Relaxed structures from a DFT study of CH3NCH adsorbed on Sc/Si-terminated ScSi(010) (axes c < a < b)

They can include metastable forms and reference structures, such as a clean host or a free molecule. Learned potentials proposed many of the starting structures, and made any amorphous part.

A slab (C2H4NSc32Si32), relaxed in rev-vdW-DF2 with the first 32 atoms held:
71
Lattice="10.8048 0 0 -0.896 10.7675 0 0 0 25" pbc="T T F"
Sc 0.619 0.673 6
Sc 6.022 0.673 6
Sc 3.096 3.365 6
Sc 8.499 3.365 6
Sc 0.171 6.057 6
Sc 5.574 6.057 6
Sc 2.648 8.749 6
Sc 8.051 8.749 6
Si 3.321 0.673 6.562
Si 8.723 0.673 6.562
Si 0.395 3.365 6.562
Si 5.798 3.365 6.562
Si 2.873 6.057 6.562
Si 8.275 6.057 6.562
Si -0.053 8.749 6.562
Si 5.35 8.749 6.562
Si 4.559 2.019 8.182
Si 9.961 2.019 8.182
Si 1.634 4.711 8.182
Si 7.036 4.711 8.182
Si 4.111 7.403 8.182
Si 9.514 7.403 8.182
Si 1.186 10.095 8.182
Si 6.588 10.095 8.182
Sc 1.858 2.019 8.744
Sc 7.26 2.019 8.744
Sc 4.335 4.711 8.744
Sc 9.738 4.711 8.744
Sc 1.41 7.403 8.744
Sc 6.812 7.403 8.744
Sc 3.887 10.095 8.744
Sc 9.289 10.095 8.744
Sc 4.568 2.067 10.934
Sc 1.634 4.678 10.947
Sc 7.033 4.714 10.94
Sc 4.107 7.407 10.94
Sc 9.467 7.39 10.934
Sc 1.166 10.113 10.925
Sc 6.621 10.098 10.947
Sc 9.98 2.002 10.953
Si 1.342 7.344 11.429
Si 3.94 10.167 11.429
Si 1.875 2.018 11.529
Si 7.273 2.02 11.496
Si 4.324 4.726 11.519
Si 9.738 4.698 11.496
Si 6.797 7.413 11.519
Si 9.292 10.078 11.529
Si 2.594 8.799 12.774
Si 5.606 6.028 13.115
Si 0.637 0.657 13.209
Si 6.046 0.676 13.165
Si 3.106 3.4 13.202
Si 8.512 3.353 13.168
Si 0.171 6.032 13.165
Si 8.017 8.736 13.202
Sc 3.359 0.653 13.579
Sc 8.729 0.664 13.598
Sc 0.405 3.36 13.598
Sc 5.816 3.363 13.586
Sc 8.278 6.039 13.586
Sc -0.029 8.712 13.579
Sc 2.912 6.254 13.703
Sc 5.157 8.693 13.703
C 2.739 8.665 14.619
N 3.723 7.761 15.13
H 2.13 9.228 15.366
C 3.824 7.665 16.58
H 4.612 6.943 16.843
H 2.874 7.325 17.04
H 4.077 8.64 17.043

A slab (C2H4NSc32Si32), relaxed in rev-vdW-DF2 with the first 32 atoms held:
71
Lattice="10.8048 0 0 -0.896 10.7675 0 0 0 25" pbc="T T F"
Sc 0.619 0.673 6
Sc 6.022 0.673 6
Sc 3.096 3.365 6
Sc 8.499 3.365 6
Sc 0.171 6.057 6
Sc 5.574 6.057 6
Sc 2.648 8.749 6
Sc 8.051 8.749 6
Si 3.321 0.673 6.562
Si 8.723 0.673 6.562
Si 0.395 3.365 6.562
Si 5.798 3.365 6.562
Si 2.873 6.057 6.562
Si 8.275 6.057 6.562
Si -0.053 8.749 6.562
Si 5.35 8.749 6.562
Si 4.559 2.019 8.182
Si 9.961 2.019 8.182
Si 1.634 4.711 8.182
Si 7.036 4.711 8.182
Si 4.111 7.403 8.182
Si 9.514 7.403 8.182
Si 1.186 10.095 8.182
Si 6.588 10.095 8.182
Sc 1.858 2.019 8.744
Sc 7.26 2.019 8.744
Sc 4.335 4.711 8.744
Sc 9.738 4.711 8.744
Sc 1.41 7.403 8.744
Sc 6.812 7.403 8.744
Sc 3.887 10.095 8.744
Sc 9.289 10.095 8.744
Sc 9.98 1.998 10.924
Sc 1.633 4.71 10.937
Sc 7.035 4.708 10.946
Sc 4.093 7.417 10.925
Sc 1.186 10.093 10.936
Sc 6.589 10.094 10.939
Sc 4.573 2.033 10.956
Sc 9.501 7.386 10.952
Si 1.879 2.021 11.502
Si 7.265 2.007 11.495
Si 4.323 4.716 11.495
Si 9.74 4.7 11.495
Si 1.391 7.4 11.502
Si 6.805 7.405 11.492
Si 3.888 10.114 11.505
Si 9.29 10.073 11.502
Si 8.566 3.303 13.077
Si 5.511 6.116 13.075
Si 0.637 0.657 13.159
Si 6.031 0.71 13.176
Si 3.131 3.374 13.171
Si 0.139 6.044 13.177
Si 8.042 8.709 13.176
Si 2.634 8.762 13.16
Sc 8.743 0.642 13.572
Sc 3.332 0.684 13.592
Sc 0.42 3.349 13.569
Sc 2.847 6.069 13.572
Sc -0.065 8.733 13.589
Sc 5.334 8.77 13.572
Sc 8.157 5.917 13.673
Sc 5.933 3.514 13.773
C 7.233 4.622 15.434
N 6.36 3.774 15.877
H 7.977 4.996 16.196
H 6.472 2.186 17.236
C 6.302 3.275 17.236
H 5.299 3.452 17.655
H 7.058 3.761 17.879

A slab (C2H4NSc32Si32), relaxed in rev-vdW-DF2 with the first 32 atoms held:
71
Lattice="10.8048 0 0 -0.896 10.7675 0 0 0 25" pbc="T T F"
Sc 0.619 0.673 6
Sc 6.022 0.673 6
Sc 3.096 3.365 6
Sc 8.499 3.365 6
Sc 0.171 6.057 6
Sc 5.574 6.057 6
Sc 2.648 8.749 6
Sc 8.051 8.749 6
Si 3.321 0.673 6.562
Si 8.723 0.673 6.562
Si 0.395 3.365 6.562
Si 5.798 3.365 6.562
Si 2.873 6.057 6.562
Si 8.275 6.057 6.562
Si -0.053 8.749 6.562
Si 5.35 8.749 6.562
Si 4.559 2.019 8.182
Si 9.961 2.019 8.182
Si 1.634 4.711 8.182
Si 7.036 4.711 8.182
Si 4.111 7.403 8.182
Si 9.514 7.403 8.182
Si 1.186 10.095 8.182
Si 6.588 10.095 8.182
Sc 1.858 2.019 8.744
Sc 7.26 2.019 8.744
Sc 4.335 4.711 8.744
Sc 9.738 4.711 8.744
Sc 1.41 7.403 8.744
Sc 6.812 7.403 8.744
Sc 3.887 10.095 8.744
Sc 9.289 10.095 8.744
Sc 4.561 2.019 10.936
Sc 9.961 2.02 10.937
Sc 1.656 4.694 10.924
Sc 4.111 7.402 10.939
Sc 9.516 7.405 10.945
Sc 6.572 10.112 10.925
Sc 7.052 4.724 10.952
Sc 1.173 10.079 10.956
Si 1.858 1.998 11.502
Si 7.261 2.038 11.502
Si 4.357 4.712 11.501
Si 9.748 4.71 11.495
Si 1.421 7.399 11.495
Si 6.809 7.41 11.492
Si 3.867 10.091 11.505
Si 9.283 10.106 11.494
Si 0.239 5.996 13.078
Si 7.987 8.806 13.075
Si 0.613 0.638 13.171
Si 6.008 0.686 13.161
Si 3.113 3.349 13.158
Si 8.509 3.397 13.177
Si 5.612 6.069 13.176
Si 2.611 8.736 13.176
Sc 3.31 0.661 13.592
Sc 8.708 0.697 13.573
Sc 0.413 3.342 13.57
Sc 5.812 3.378 13.589
Sc 2.905 6.04 13.571
Sc 5.327 8.762 13.572
Sc 8.403 6.185 13.673
Sc -0.191 8.603 13.773
C 9.631 7.196 15.429
N -0.413 8.145 15.876
H 9.354 6.402 16.182
H 1.205 8.146 17.205
C 0.105 8.221 17.227
H -0.149 9.197 17.669
H -0.302 7.415 17.863

A slab (C2H4NSc32Si32), relaxed in rev-vdW-DF2 with the first 32 atoms held:
71
Lattice="10.8048 0 0 -0.896 10.7675 0 0 0 25" pbc="T T F"
Sc 0.619 0.673 6
Sc 6.022 0.673 6
Sc 3.096 3.365 6
Sc 8.499 3.365 6
Sc 0.171 6.057 6
Sc 5.574 6.057 6
Sc 2.648 8.749 6
Sc 8.051 8.749 6
Si 3.321 0.673 6.562
Si 8.723 0.673 6.562
Si 0.395 3.365 6.562
Si 5.798 3.365 6.562
Si 2.873 6.057 6.562
Si 8.275 6.057 6.562
Si -0.053 8.749 6.562
Si 5.35 8.749 6.562
Si 4.559 2.019 8.182
Si 9.961 2.019 8.182
Si 1.634 4.711 8.182
Si 7.036 4.711 8.182
Si 4.111 7.403 8.182
Si 9.514 7.403 8.182
Si 1.186 10.095 8.182
Si 6.588 10.095 8.182
Sc 1.858 2.019 8.744
Sc 7.26 2.019 8.744
Sc 4.335 4.711 8.744
Sc 9.738 4.711 8.744
Sc 1.41 7.403 8.744
Sc 6.812 7.403 8.744
Sc 3.887 10.095 8.744
Sc 9.289 10.095 8.744
Sc 4.564 1.989 10.94
Sc 9.962 2.048 10.938
Sc 1.606 4.715 10.941
Sc 7.025 4.698 10.929
Sc 4.098 7.389 10.927
Sc 9.513 7.417 10.942
Sc 1.215 10.1 10.938
Sc 6.598 10.096 10.943
Si 1.861 2.023 11.491
Si 7.263 2.016 11.509
Si 4.316 4.691 11.455
Si 9.714 4.734 11.529
Si 1.405 7.405 11.512
Si 6.808 7.4 11.515
Si 3.911 10.073 11.526
Si 9.312 10.12 11.453
Si 0.629 0.682 13.144
Si 3.096 3.361 13.147
Si 5.506 5.993 13.07
Si 8.103 8.814 13.092
Si 6.038 0.645 13.184
Si 8.49 3.388 13.172
Si 0.136 6.071 13.187
Si 2.681 8.739 13.177
Sc 3.324 0.676 13.576
Sc 8.745 0.691 13.572
Sc 0.401 3.365 13.577
Sc 5.791 3.356 13.574
Sc 2.858 6.042 13.575
Sc -0.034 8.773 13.572
Sc 8.156 6.142 13.742
Sc 5.456 8.644 13.711
C 6.864 7.774 15.308
N 7.524 6.707 15.729
H 7.049 8.692 15.949
H 9.322 6.318 16.767
C 8.31 6.716 16.954
H 8.396 7.737 17.372
H 7.839 6.065 17.709
